Relaxed structures: amorphous As27Ge14Te48.4Se10.6

A learned potential made each cell by melting and quenching, and set its density. DFT then relaxed only the atoms.

A cell of the glass (As22Ge11Se9Te39), relaxed in r2SCAN-D3:
81
Lattice="13.865 0 0 0 13.865 0 0 0 13.865" pbc="T T T"
Se 9.453 10.198 0.11
Te 3.03 4.219 0.227
Te 12.779 12.353 0.732
Ge 11.719 9.888 0.769
Te 9.092 6.148 0.89
Te 10.308 13.713 0.994
Ge 6.694 5.408 1.089
Te 1.132 7.411 1.226
Ge 7.675 1.152 1.406
Se 4.996 7.108 1.368
Ge 4.275 2.377 1.557
As 12.429 3.623 1.696
Te 0.882 4.827 2.361
Ge 4.88 13.079 2.426
Te 1.626 11.228 2.63
Te 6.471 3.368 2.78
As 4.226 10.685 2.926
As 12.037 9.094 3.101
Te 7.692 10.076 3.167
Te 3.021 0.909 3.276
Se 7.029 13.578 3.333
Te 13.371 1.88 3.426
As 0.647 8.865 3.38
As 7.284 7.479 3.676
Te 11.726 11.459 4.117
Te 9.566 6.333 4.209
Te 3.894 5.532 4.262
Te 9.757 1.373 4.696
As 4.037 7.91 5.288
Te 11.858 3.116 5.41
Te 4.509 11.515 5.401
Te 13.798 6.146 5.725
As 6.957 10.5 5.651
As 6.438 8.047 5.948
Te 1.404 13.754 6.25
Te 10.306 10.422 6.306
As 9.567 7.143 6.719
Te 1.059 10.118 6.688
Te 1.173 3.9 6.809
As 11.78 8.168 6.785
As 3.709 4.696 6.95
Te 8.394 1.089 7.025
Te 7.473 4.299 7.113
As 10.075 4.909 7.515
Ge 1.261 7.61 7.481
Te 12.845 13.331 7.454
Te 4.95 1.027 7.591
As 3.634 7.077 7.633
As 2.411 1.549 8.128
Te 9.368 12.639 8.445
As 13.476 11.092 8.633
As 11.954 7.851 9.306
As 11.145 1.932 9.363
Te 3.878 10.854 9.421
Se 0.415 7.205 9.649
As 7.147 3.915 9.682
Te 6.908 7.2 9.704
Te 3.438 4.029 9.836
As 10.588 5.716 9.835
As 5.321 2.228 9.91
Te 12.578 4.06 10.036
Ge 1.538 11.959 9.985
Te 9.925 9.809 10.178
Te 7.122 9.95 10.188
Ge 8.913 2.28 10.417
Te 1.806 0.618 10.509
Te 7.78 13.764 10.487
Se 11.747 0.345 11.068
Se 3.231 7.368 11.591
Ge 3.357 9.734 11.732
Ge 5.555 7.001 11.9
Te 1.129 10.869 12.341
As 9.598 8.331 12.43
Se 9.326 3.077 12.641
Te 5.694 4.417 12.673
Ge 11.081 1.514 13.012
Te 12.102 7.789 13.1
Se 4.825 10.301 13.55
Se 13.159 2.557 13.569
Te 5.315 0.51 13.847
As 6.364 8.482 13.758

A cell of the glass (As22Ge11Se8Te39), relaxed in r2SCAN-D3:
80
Lattice="13.8076 0 0 0 13.8076 0 0 0 13.8076" pbc="T T T"
Te 1.925 4.401 0.031
As 11.31 0.052 0.128
Te 5.535 2.048 0.487
Te 7.498 9.092 0.502
Te 1.554 0.514 0.692
Te 12.778 3.964 0.842
Se 10.135 3.38 0.95
Te 2.883 8.684 1.009
Se 8.003 12.798 1.12
Te 9.644 5.542 2.164
As 12.512 13.344 2.25
As 6.472 0.439 2.299
As 4.543 12.698 2.347
Te 12.389 10.8 2.773
As 9.86 10.193 3.182
Te 5.738 10.47 3.176
As 8.687 12.376 3.413
Te 5.631 3.78 3.624
Te 13.273 6.652 3.572
Te 3.439 6.81 3.73
Te 10.609 0.316 3.838
Te 7.312 7.502 3.916
As 11.373 4.878 4.078
Se 1.955 3.213 4.248
As 3.701 0.063 4.367
Te 1.663 12.244 4.43
Te 7.98 2.672 4.685
Ge 1.477 5.478 4.838
Te 13.478 2.19 4.873
As 5.518 5.903 5.14
As 4.579 10.637 5.538
As 10.032 9.914 5.722
Se 10.636 6.07 6.034
Ge 0.517 0.016 6.151
As 12.956 10.217 6.207
Te 5.388 13.026 6.222
As 8.213 8.085 6.262
Te 8.801 11.997 6.754
Te 7.163 3.74 7.135
Te 5.887 9.061 7.143
Se 1.641 8.364 7.176
Ge 1.586 5.955 7.268
Te 12.378 12.445 7.274
Ge 9.66 4.387 7.449
Te 11.135 2.227 7.535
As 13.338 8.818 8.249
Te 1.993 0.386 8.31
Te 3.934 5.344 8.282
Te 13.518 4.862 8.544
Te 2.512 11.507 8.634
As 7.925 10.668 8.947
Te 10.093 9.194 9.023
Te 9.523 0.751 9.223
As 0.243 10.675 9.736
Te 9.689 5.501 9.789
As 7.136 5.043 9.893
Te 3.119 3.456 10.107
Te 5.925 1.158 10.286
Se 5.786 8.868 10.69
Se 2.369 7.358 10.947
Te 13.341 2.175 11.023
Ge 0.791 4.637 11.127
Te 8.493 11.673 11.498
Te 9.535 2.19 11.56
As 7.066 3.146 11.564
Ge 6.687 6.886 11.578
Ge 1.06 9.28 11.627
Ge 9.745 9.34 11.618
Te 12.356 6.483 11.831
Te 2.565 0.557 11.915
Te 12.39 12.194 12.188
Ge 6.079 10.546 12.514
As 5.081 0.113 12.601
As 8.758 7.403 12.821
Te 2.678 10.771 13.028
Se 5.271 5.755 13.14
Ge 3.051 6.675 13.145
As 13.291 8.377 13.309
As 11.419 10.017 13.277
Ge 13.181 1.654 13.542

A cell of the glass (As22Ge12Se9Te40), relaxed in r2SCAN-D3:
83
Lattice="13.9765 0 0 0 13.9765 0 0 0 13.9765" pbc="T T T"
Te 3.332 11.472 0.142
Ge 1.622 0.955 0.353
As 1.115 3.399 0.446
Te 13.815 11.432 0.441
Te 4.164 0.549 0.94
Te 10.936 11.594 0.983
Te 4.98 3.291 1.081
As 13.265 7.385 1.472
Te 7.956 7.925 1.493
Te 11.766 5.262 1.56
Te 7.441 11.86 1.74
Ge 0.321 13.521 1.935
Te 12.335 1.062 2.677
As 1.294 6.482 2.744
Te 8.057 1.565 2.772
Te 4.499 9.77 2.889
As 7.117 9.704 3.283
As 9.188 13.22 3.304
Te 8.136 5.357 3.509
Te 1.967 2.711 3.858
Te 10.501 8.858 3.949
As 0.166 4.661 4.154
Se 1.179 8.387 4.172
Te 1.352 12.831 4.193
Te 12.298 10.918 4.648
Te 9.541 3.033 4.687
Se 4.051 5.916 4.695
Ge 3.51 8.249 4.723
Ge 13.917 1.058 4.889
Te 5.322 0.585 5.081
As 7.446 7.12 5.272
Te 8.108 12.233 5.516
Ge 3.223 1.777 6.059
As 11.36 0.13 6.346
As 9.473 8.201 6.252
Se 0.543 5.267 6.403
As 4.349 12.5 6.383
As 8.025 2.191 6.72
Ge 2.906 5.44 6.707
Se 10.833 6.274 6.76
Te 4.212 9.115 7.077
As 11.85 10.541 7.217
As 9.042 13.954 7.257
Te 11.893 2.465 7.407
Se 3.955 3.483 7.521
Te 6.846 5.883 7.484
Te 2.441 13.813 7.683
Te 0.133 9.352 7.817
Se 12.352 12.745 8.076
Ge 9.271 5.254 8.243
Te 7.714 10.757 8.549
Ge 5.638 12.394 8.516
As 9.551 2.85 8.558
Te 3.112 7.151 8.672
Te 6.302 0.782 9.525
Se 13.183 5.787 9.764
Ge 13.015 8.187 9.85
Te 3.745 11.31 9.943
Te 10.45 8.669 10.031
Se 9.097 5.92 10.47
Te 0.56 2.214 10.699
Te 6.182 4.605 10.771
Te 3.507 3.68 10.865
Ge 8.331 13.826 10.931
Te 10.858 0.563 11.02
As 8.22 11.366 11.034
As 10.671 11.011 11.234
Se 6.725 8.384 11.722
Te 0.533 8.996 11.814
Ge 12.975 5.488 12.091
Te 4.341 13.052 12.091
Te 0.462 13.805 12.196
As 13.276 3.149 12.768
As 6.367 6.281 12.862
Te 10.491 5.865 13.048
Te 8.964 3.387 13.237
As 0.581 6.884 13.331
As 10.31 9.654 13.286
Te 7.794 0.522 13.417
Ge 3.25 4.178 13.388
As 7.732 9.731 13.449
As 10.398 1.205 13.528
Te 3.851 6.731 13.555

A cell of the glass (As22Ge11Se9Te39), relaxed in r2SCAN-D3:
81
Lattice="13.865 0 0 0 13.865 0 0 0 13.865" pbc="T T T"
Te 13.214 6.006 0.055
Te 13.077 2.172 0.35
Te 4.939 8.089 0.269
Te 8.934 6.36 0.799
As 2.606 9.318 0.844
As 11.802 4.205 1.311
Se 3.04 4.851 1.268
Te 11.733 9.615 1.912
As 4.762 6.311 2.123
Ge 13.512 7.688 2.095
As 7.038 12.507 2.394
As 2.134 7.554 2.546
Te 12.779 0.91 2.838
Te 9.582 12.077 2.787
Te 8.484 3.855 2.984
Te 6.115 10.174 3.074
Te 9.997 0.968 3.33
Te 2.27 1.218 3.535
As 12.175 6.506 3.825
Te 13.787 4.468 4.089
Te 6.695 0.54 4.246
Te 7.143 5.863 4.306
Te 2.163 9.322 4.477
As 2.049 12.721 4.672
Te 13.248 12.387 4.796
Te 5.085 3.384 5.465
Ge 6.963 9.799 5.502
Se 9.228 9.028 5.646
As 11.886 3.889 5.784
As 9.163 6.635 5.84
As 12.687 7.806 5.907
Ge 2.981 1.942 5.979
As 1.242 7.354 5.95
Te 5.218 7.98 6.114
Ge 7.568 13.359 6.498
As 3.577 5.178 6.733
Se 9.898 12.739 6.71
Se 12.81 1.889 6.764
As 2.852 13.501 6.906
Se 6.394 11.408 7.174
Te 8.93 2.815 7.301
Se 1.831 3.598 7.309
Te 13.106 11.603 7.435
Ge 10.732 0.977 7.554
Te 12.351 5.835 7.602
Te 3.139 10.167 7.953
Se 8.369 6.127 8.066
Se 1.586 8.175 8.229
Te 7.048 1.158 8.439
Ge 6.256 7.133 8.35
Ge 0.917 13.307 8.47
Te 4.578 5.348 9.168
Te 10.529 8.687 9.495
As 8.628 12.225 9.908
As 0.018 1.156 10.15
Te 3.241 1.824 10.1
Te 11.245 0.771 10.201
Te 1.805 11.566 10.232
Te 6.147 8.735 10.415
Ge 8.478 9.862 10.533
As 11.042 11.901 10.475
Se 10.749 4.787 11.135
Te 4.912 12.019 11.067
As 9.542 6.864 11.209
Te 1.947 3.639 11.692
Te 13.235 9.114 11.775
As 0.071 13.217 11.839
As 6.958 2.446 11.944
Ge 3.739 0.216 12.09
Te 7.437 12.916 12.172
Te 2.025 8.214 12.432
Te 6.253 5.014 12.479
As 10.773 11.914 12.99
Ge 4.032 3.943 13.228
As 10.674 7.802 13.212
Te 8.97 9.904 13.191
Te 9.061 1.977 13.42
Ge 10.113 4.348 13.438
As 12.905 10.836 13.712
Te 1.804 13.718 13.714
Te 5.263 1.574 13.787

A cell of the glass (As22Ge12Se8Te39), relaxed in r2SCAN-D3:
81
Lattice="13.8543 0 0 0 13.8543 0 0 0 13.8543" pbc="T T T"
Ge 0.474 10.496 0.392
As 13.415 12.816 0.485
As 1.645 4.304 0.597
Se 10.684 9.828 0.745
Te 3.04 9.991 0.72
As 4.59 2.565 1.114
As 2.506 7.371 1.065
Ge 11.118 12.156 1.248
Se 11.98 2.239 1.484
Ge 7.423 0.274 1.565
As 4.867 6.518 1.608
Te 13.058 8.867 1.931
Ge 13.74 3.644 2.196
Te 8.313 2.269 2.991
Te 6.518 12.185 3.07
Se 3.758 5.119 3.247
Te 2.876 0.464 3.43
Se 9.909 7.551 3.757
Te 10.604 12.231 3.787
Te 13.143 5.564 3.972
Te 3.126 10.047 3.968
Te 1.235 2.568 4.149
As 5.091 1.751 4.237
Te 6.385 8.648 4.174
As 0.711 9.083 4.378
As 10.554 5.334 4.545
Ge 9.598 0.659 4.632
As 5.332 5.188 5.152
Ge 6.115 13.618 5.258
Te 11.535 2.165 5.434
Ge 8.523 8.262 5.597
Te 13.608 11.019 5.745
Ge 4.616 9.028 6.077
Te 3.328 6.588 6.327
Te 4.571 3.012 6.455
As 11.846 9.149 6.484
As 9.629 10.318 6.457
As 8.249 13.689 6.567
Te 4.309 12.309 6.686
As 8.008 6.283 6.971
Te 1.144 0.664 7.055
Te 10.667 5.93 7.187
Te 0.057 6.54 7.412
As 8.41 2.048 7.708
Ge 10.84 1.639 7.902
Te 0.472 3.233 7.967
Te 5.885 9.525 8.421
Te 11.485 13.03 8.377
As 9.54 9.62 8.803
As 12.007 9.715 8.886
Se 1.694 11.226 8.899
Te 5.24 13.709 8.955
Te 3.178 6.485 9.129
Ge 7.18 7.31 9.11
As 12.011 3.374 9.266
As 0.821 13.435 9.384
Te 5.609 5.322 9.777
Te 12.72 7.293 9.763
Te 9.144 11.934 10.025
Te 8.022 1.369 10.22
Ge 3.017 0.181 10.356
Te 8.713 4.128 10.728
Te 9.073 7.46 11.064
As 2.319 10.513 11.131
Te 3.244 2.596 11.368
Te 12.461 1.974 11.463
Te 6.771 10.945 11.467
As 13.79 10.124 11.89
Se 12.828 12.357 12.044
Se 3.102 12.516 12.225
As 0.587 4.977 12.32
Te 2.086 7.181 12.326
Ge 11.364 3.452 13.329
Te 12.225 5.902 13.404
Te 8.757 3.697 13.45
Te 5.25 4.717 13.575
Te 7.954 7.312 13.575
Se 5.846 0.932 13.73
Te 9.334 13.486 13.707
As 2.457 2.022 13.816
Te 7.921 10.146 13.85

A cell of the glass (As22Ge11Se9Te40), relaxed in r2SCAN-D3:
82
Lattice="13.9307 0 0 0 13.9307 0 0 0 13.9307" pbc="T T T"
Se 5.179 8.366 0.131
Te 4.423 12.581 0.349
Te 5.046 4.392 0.47
Te 1.512 1.853 0.621
Te 13.295 9.421 0.598
Te 8.659 9.719 0.79
Te 11.513 0.298 1.19
As 9.087 4.648 1.198
Ge 13.003 2.464 1.281
Te 1.547 10.977 1.38
Te 1.639 6.553 1.492
Te 6.873 5.845 1.938
As 12.444 5.993 2.146
Te 8.822 2.622 2.906
Te 10.441 10.06 2.883
As 1.683 4.365 3.095
As 10.126 5.919 3.08
As 13.168 3.906 3.329
Te 6.61 9.453 3.313
Te 8.154 12.84 3.666
Te 0.365 0.5 3.989
Te 13.174 7.828 3.964
As 1.615 10.652 3.984
Te 3.642 12.482 4.067
As 10.392 3.866 4.44
Te 6.162 0.59 4.518
Te 13.345 11.966 4.731
As 1.804 7.553 4.827
Te 10.375 0.17 4.872
As 8.64 10.02 4.859
Te 4.942 6.441 5.403
As 1.47 5.206 5.491
Te 5.312 9.953 5.796
As 8.557 7.64 5.888
Te 5.919 3.893 6.104
As 13.007 5.541 6.128
Te 1.716 1.302 6.247
As 3.003 12.94 6.604
Te 8.463 4.586 6.9
Te 11.898 9.465 6.938
As 6.378 7.854 7.039
Se 1.499 8.519 6.976
Te 9.288 0.545 7.348
Te 5.317 0.008 7.407
Se 12.832 3.745 7.868
Ge 13.422 7.382 7.865
Ge 9.68 8.524 7.865
Te 3.06 4.158 8.238
Te 8.667 10.74 8.741
Te 11.997 13.882 8.758
As 7.419 3.099 8.854
Ge 0.708 4.08 9.336
Se 10.03 6.787 9.549
Te 0.625 12.906 9.533
Ge 10.974 11.61 9.725
As 6.179 5.108 9.787
Te 4.241 8.058 9.941
Te 12.613 9.628 10.279
Se 8.328 13.78 10.32
Te 4.246 13.913 10.278
Te 9.451 3.567 10.637
As 4.163 3.914 10.642
Te 0.559 6.262 10.818
Se 0.849 2.31 10.93
Te 2.611 9.958 11.098
Ge 3.16 6.129 11.29
As 8.444 7.392 11.258
Ge 6.341 12.935 11.389
Se 6.547 10.552 11.469
As 7.585 5.112 11.842
Ge 9.084 1.318 12.047
Se 10.704 12.088 12.288
Te 0.77 12.852 12.296
As 11.458 0.506 12.506
Ge 12.928 10.947 12.472
As 0.916 3.841 12.785
Ge 4.561 10.341 12.801
Te 12.224 4.003 13.218
Te 10.018 7.609 13.407
Se 7.317 1.637 13.655
Ge 3.648 6.506 13.719
As 6.97 13.156 13.732
